Relaxed surfaces of AlGa2Ge3As3O18 (P312)

Miller indices refer to the conventional cell with roughly a = 4.8 Å, c = 12.8 Å. A slab's termination, or an adsorbate's site, needn't be the most stable one. Unless it was free, the lattice is the bulk crystal's, which may come from another functional.

A (0001) slab (4 Al, 12 As, 8 Ga, 12 Ge and 72 O atoms), relaxed in r2SCAN with the first 58 atoms held:
108
Lattice="4.7621 0 0 0 8.2482 0 0 0 39.548" pbc="T T F"
As 2.381 1.375 13.372
Ge 0 2.749 13.372
As 0 5.499 13.372
Ge 2.381 6.874 13.372
O 3.096 0.029 14.383
O 0.859 1.429 14.383
O 3.189 2.666 14.383
O 0.715 4.154 14.383
O 3.24 5.553 14.383
O 0.808 6.79 14.383
Ga 0 0 15.526
Ga 2.381 4.124 15.526
O 1.677 0.028 16.662
O 3.899 1.438 16.662
O 1.567 2.658 16.662
O 4.058 4.153 16.662
O 1.518 5.562 16.662
O 3.948 6.782 16.662
As 2.381 1.375 17.676
Ge 0 2.749 17.681
As 0 5.499 17.676
Ge 2.381 6.874 17.681
O 3.136 0.03 18.678
O 0.84 1.393 18.678
O 3.168 2.7 18.678
O 0.755 4.155 18.678
O 3.221 5.517 18.678
O 0.787 6.825 18.678
Al 0 0 19.774
Al 2.381 4.124 19.774
O 1.626 0.03 20.87
O 3.923 1.393 20.87
O 1.594 2.7 20.87
O 4.007 4.155 20.87
O 1.542 5.517 20.87
O 3.975 6.825 20.87
As 2.381 1.375 21.872
Ge 0 2.749 21.867
As 0 5.499 21.872
Ge 2.381 6.874 21.867
O 3.086 0.028 22.886
O 0.863 1.438 22.886
O 3.195 2.658 22.886
O 0.704 4.153 22.886
O 3.244 5.562 22.886
O 0.814 6.782 22.886
Ga 0 0 24.022
Ga 2.381 4.124 24.022
O 1.667 0.029 25.165
O 3.903 1.429 25.165
O 1.573 2.666 25.165
O 4.048 4.154 25.165
O 1.522 5.553 25.165
O 3.954 6.79 25.165
As 2.381 1.375 26.176
Ge 0 2.749 26.176
As 0 5.499 26.176
Ge 2.381 6.874 26.176
O 1.699 0.027 8.008
O 3.885 1.436 7.97
O 1.519 2.587 7.985
O 4.081 4.156 7.96
O 1.453 5.64 8.007
O 3.924 6.78 7.984
Al 0.002 8.243 8.638
As 2.371 1.458 8.945
Ge 0.001 2.826 8.918
As 4.752 5.416 8.904
Ge 2.368 6.794 8.987
O 3.247 0.03 9.932
O 0.767 1.287 9.965
O 3.187 2.662 10.038
O 0.724 6.974 9.979
O 0.721 4.154 10.07
O 3.244 5.551 10.051
Ga 2.387 4.126 11.123
Ga 0.006 8.245 11.37
O 1.702 0.03 12.346
O 1.565 2.638 12.341
O 1.509 5.581 12.342
O 3.9 1.43 12.365
O 4.043 4.154 12.366
O 3.947 6.79 12.369
O 3.1 0.03 27.182
O 0.873 1.457 27.206
O 3.196 2.666 27.179
O 0.679 4.154 27.202
O 3.243 5.554 27.183
O 0.816 6.762 27.207
Ga 2.375 4.121 28.178
Ga 4.756 0.002 28.425
O 1.66 0.03 29.478
O 3.9 1.427 29.497
O 3.956 6.786 29.51
O 1.657 2.85 29.569
O 3.897 4.154 29.616
O 1.614 5.412 29.583
As 2.391 1.292 30.644
Ge 0.013 2.67 30.561
As 0.01 5.582 30.603
Ge 2.38 6.95 30.63
Al 2.379 4.119 30.91
O 0.928 1.516 31.541
O 0.682 4.151 31.54
O 3.062 0.032 31.588
O 3.219 2.655 31.564
O 3.258 5.56 31.578
O 0.862 6.711 31.563
